Relaxed surfaces of Ta3W (Immm)

Miller indices refer to the conventional cell with roughly a = 3.3 Å, b = 4.6 Å, c = 9.3 Å. A slab's termination, or an adsorbate's site, needn't be the most stable one. Unless it was free, the lattice is the bulk crystal's, which may come from another functional.

A (001) slab (6 Ta and 2 W atoms), relaxed in RPBE with the first 4 atoms held:
8
Lattice="3.2904 0 0 0 4.6714 0 0 0 21.9958" pbc="T T F"
Ta 0 0 6.266
W 1.645 2.336 6.349
Ta 0 2.336 8.454
Ta 1.645 0 8.621
W 0 0 10.884
Ta 1.645 2.336 10.88
Ta 1.645 0 13.08
Ta 0 2.336 13.172

A (001) slab (6 Ta and 2 W atoms), relaxed in RPBE with the first 4 atoms held:
8
Lattice="3.2904 0 0 0 4.6714 0 0 0 21.9958" pbc="T T F"
Ta 0 2.336 6.329
Ta 1.645 0 6.423
W 0 0 8.621
Ta 1.645 2.336 8.621
Ta 1.645 0 10.92
Ta 0 2.336 11.002
W 1.645 2.336 13.124
Ta 0 0 13.243

A (001) slab with O added as an adsorbate (1 O, 24 Ta and 8 W atoms), relaxed in RPBE with the first 16 atoms held:
33
Lattice="6.5808 4.6714 0 -6.5808 4.6714 0 0 0 21.9958" pbc="T T F"
Ta 0 0 6.266
W -1.645 2.336 6.349
W 1.645 2.336 6.349
Ta -3.29 4.671 6.266
Ta 0 4.671 6.266
Ta 3.29 4.671 6.266
W -1.645 7.007 6.349
W 1.645 7.007 6.349
Ta -3.29 2.336 8.454
Ta 0 2.336 8.454
Ta 3.29 2.336 8.454
Ta 0 7.007 8.454
Ta -4.936 4.671 8.621
Ta -1.645 4.671 8.621
Ta 1.645 4.671 8.621
Ta 4.936 4.671 8.621
Ta -1.642 2.33 10.876
Ta 1.645 2.325 10.881
W -3.294 4.66 10.879
W -0.003 4.673 10.883
W 3.294 4.673 10.883
Ta -1.649 7.001 10.876
Ta 1.645 7.006 10.888
W 0.003 9.332 10.879
Ta 1.645 4.741 13.038
Ta -4.936 4.537 13.13
Ta -1.67 4.664 13.058
Ta 4.96 4.664 13.058
Ta -3.233 2.3 13.195
Ta 0.063 2.298 13.243
Ta 3.228 2.298 13.243
Ta -0.058 6.972 13.195
O 1.645 1.596 14.354

A (001) slab with O added as an adsorbate (1 O, 24 Ta and 8 W atoms), relaxed in RPBE with the first 16 atoms held:
33
Lattice="6.5808 4.6714 0 -6.5808 4.6714 0 0 0 21.9958" pbc="T T F"
Ta 0 0 6.266
W -1.645 2.336 6.349
W 1.645 2.336 6.349
Ta -3.29 4.671 6.266
Ta 0 4.671 6.266
Ta 3.29 4.671 6.266
W -1.645 7.007 6.349
W 1.645 7.007 6.349
Ta -3.29 2.336 8.454
Ta 0 2.336 8.454
Ta 3.29 2.336 8.454
Ta 0 7.007 8.454
Ta -4.936 4.671 8.621
Ta -1.645 4.671 8.621
Ta 1.645 4.671 8.621
Ta 4.936 4.671 8.621
W 0.001 0 10.884
Ta -1.627 2.336 10.869
Ta 1.645 2.336 10.887
W -3.291 4.671 10.884
W 0.001 4.672 10.884
W 3.29 4.672 10.884
Ta -1.663 7.007 10.869
Ta 1.645 7.007 10.87
Ta 1.645 4.634 13.091
Ta -4.936 4.708 13.091
Ta -1.645 4.671 13.064
Ta 4.936 4.671 13.064
Ta 0.011 2.336 13.191
Ta 3.279 2.336 13.191
Ta 0.002 7.007 13.211
Ta 3.289 7.007 13.211
O 1.645 7.007 14.383

A (112) slab (12 Ta and 4 W atoms), relaxed in RPBE:
16
Lattice="5.4787 0 0 1.0035 5.6251 0 0 0 21.9781" pbc="T T F"
Ta 1.919 3.54 7.519
Ta 1.62 0.692 7.598
Ta 4.458 2.09 7.603
W 5.001 4.873 7.627
W 3.003 1.394 9.828
Ta 0.566 2.778 9.848
Ta 3.502 4.203 9.817
Ta 6.445 5.608 9.787
Ta 4.447 2.102 12.13
Ta 1.511 0.677 12.162
W 2.011 3.486 12.151
Ta 5.051 4.897 12.192
W 0.013 0.007 14.351
Ta 0.555 2.79 14.375
Ta 3.393 4.188 14.381
Ta 3.094 1.34 14.459

A (112) slab with O added as an adsorbate (1 O, 24 Ta and 8 W atoms), relaxed in RPBE with the first 16 atoms held:
33
Lattice="-4.4753 5.6251 0 -6.4822 -5.6251 0 0 0 21.9781" pbc="T T F"
Ta -4.563 -2.085 6.269
Ta -9.337 0.692 6.348
Ta -3.859 0.692 6.348
Ta -3.559 3.54 6.269
Ta -7.502 -3.535 6.353
W -6.96 -0.752 6.377
W -1.481 -0.752 6.377
Ta -6.499 2.09 6.353
Ta -5.516 -0.017 8.537
Ta -0.037 -0.017 8.537
Ta -5.916 -2.848 8.598
Ta -8.458 -1.422 8.567
Ta -2.98 -1.422 8.567
W -7.955 1.394 8.578
W -2.476 1.394 8.578
Ta -4.912 2.778 8.598
Ta -7.519 -3.518 10.87
W -4.468 -2.153 10.911
Ta -1.425 -0.729 10.931
Ta -9.447 0.669 10.924
Ta -3.958 0.671 10.906
Ta -6.513 2.089 10.885
W -3.471 3.484 10.886
Ta -6.907 -0.736 10.957
Ta -8.58 -1.484 13.146
W -5.426 0.033 13.089
Ta -4.932 2.782 13.105
W -4.486 5.607 13.085
Ta -5.905 -2.875 13.205
Ta -3.081 -1.478 13.194
Ta -2.379 1.355 13.208
Ta -7.821 1.23 13.251
O -4.182 -2.812 14.337

A (112) slab with O added as an adsorbate (1 O, 24 Ta and 8 W atoms), relaxed in RPBE with the first 16 atoms held:
33
Lattice="-4.4753 5.6251 0 -6.4822 -5.6251 0 0 0 21.9781" pbc="T T F"
Ta -4.563 -2.085 6.269
Ta -9.337 0.692 6.348
Ta -3.859 0.692 6.348
Ta -3.559 3.54 6.269
Ta -7.502 -3.535 6.353
W -6.96 -0.752 6.377
W -1.481 -0.752 6.377
Ta -6.499 2.09 6.353
Ta -5.516 -0.017 8.537
Ta -0.037 -0.017 8.537
Ta -5.916 -2.848 8.598
Ta -8.458 -1.422 8.567
Ta -2.98 -1.422 8.567
W -7.955 1.394 8.578
W -2.476 1.394 8.578
Ta -4.912 2.778 8.598
Ta -7.513 -3.523 10.87
W -4.467 -2.149 10.904
Ta -6.906 -0.741 10.939
Ta -1.429 -0.73 10.945
Ta -9.452 0.678 10.903
Ta -3.963 0.67 10.91
Ta -6.513 2.094 10.882
W -3.464 3.495 10.887
Ta -8.576 -1.44 13.11
Ta -3.11 -1.412 13.123
W -5.428 -0.105 13.114
W -10.948 0.004 13.102
Ta -5.935 -2.849 13.155
Ta -2.384 1.342 13.174
Ta -4.937 2.78 13.194
Ta -7.839 1.347 13.258
O -6.114 1.533 14.354

A (010) slab (12 Ta and 4 W atoms), relaxed in RPBE:
16
Lattice="3.2904 0 0 0 9.3497 0 0 0 21.9071" pbc="T T F"
Ta 1.645 2.443 7.491
Ta 1.645 6.907 7.491
Ta 0 0 7.567
W 0 4.675 7.65
W 1.645 0 9.755
Ta 0 2.28 9.767
Ta 1.645 4.675 9.837
Ta 0 7.069 9.767
Ta 0 0 12.07
Ta 1.645 2.394 12.14
Ta 1.645 6.955 12.14
W 0 4.675 12.153
W 1.645 0 14.257
Ta 1.645 4.675 14.34
Ta 0 2.232 14.417
Ta 0 7.117 14.417

A (010) slab with O added as an adsorbate (1 O, 24 Ta and 8 W atoms), relaxed in RPBE with the first 16 atoms held:
33
Lattice="6.5808 0 0 0 9.3497 0 0 0 21.9071" pbc="T T F"
Ta 1.645 2.443 6.241
Ta 4.936 2.443 6.241
Ta 1.645 6.907 6.241
Ta 4.936 6.907 6.241
Ta 0 0 6.317
Ta 3.29 0 6.317
W 0 4.675 6.4
W 3.29 4.675 6.4
W 1.645 0 8.505
W 4.936 0 8.505
Ta 0 2.28 8.517
Ta 3.29 2.28 8.517
Ta 0 7.069 8.517
Ta 3.29 7.069 8.517
Ta 1.645 4.675 8.587
Ta 4.936 4.675 8.587
Ta 0 9.346 10.818
Ta 3.29 9.332 10.806
Ta 1.648 2.392 10.897
Ta 4.932 2.392 10.897
W 0 4.664 10.894
W 3.29 4.667 10.884
Ta 1.648 6.94 10.888
Ta 4.933 6.94 10.888
W 1.666 9.297 13.028
W 4.915 9.297 13.028
Ta 3.29 2.173 13.132
Ta 0 7.163 13.146
Ta 0 2.111 13.204
Ta 1.62 4.64 13.155
Ta 4.961 4.64 13.155
Ta 3.29 7.108 13.189
O 0 3.948 14.25

A (010) slab with O added as an adsorbate (1 O, 24 Ta and 8 W atoms), relaxed in RPBE with the first 16 atoms held:
33
Lattice="6.5808 0 0 0 9.3497 0 0 0 21.9071" pbc="T T F"
Ta 1.645 2.443 6.241
Ta 4.936 2.443 6.241
Ta 1.645 6.907 6.241
Ta 4.936 6.907 6.241
Ta 0 0 6.317
Ta 3.29 0 6.317
W 0 4.675 6.4
W 3.29 4.675 6.4
W 1.645 0 8.505
W 4.936 0 8.505
Ta 0 2.28 8.517
Ta 3.29 2.28 8.517
Ta 0 7.069 8.517
Ta 3.29 7.069 8.517
Ta 1.645 4.675 8.587
Ta 4.936 4.675 8.587
Ta 0 0 10.824
Ta 3.29 0 10.826
Ta 1.648 2.402 10.895
Ta 4.933 2.402 10.895
W 0 4.675 10.879
W 3.29 4.675 10.851
Ta 1.648 6.948 10.895
Ta 4.933 6.948 10.895
W 1.634 0 13.033
W 4.947 0 13.033
Ta 1.658 4.675 13.137
Ta 4.923 4.675 13.137
Ta 0 2.181 13.181
Ta 3.29 2.219 13.171
Ta 3.29 7.131 13.171
Ta 0 7.169 13.181
O 0 4.675 14.288
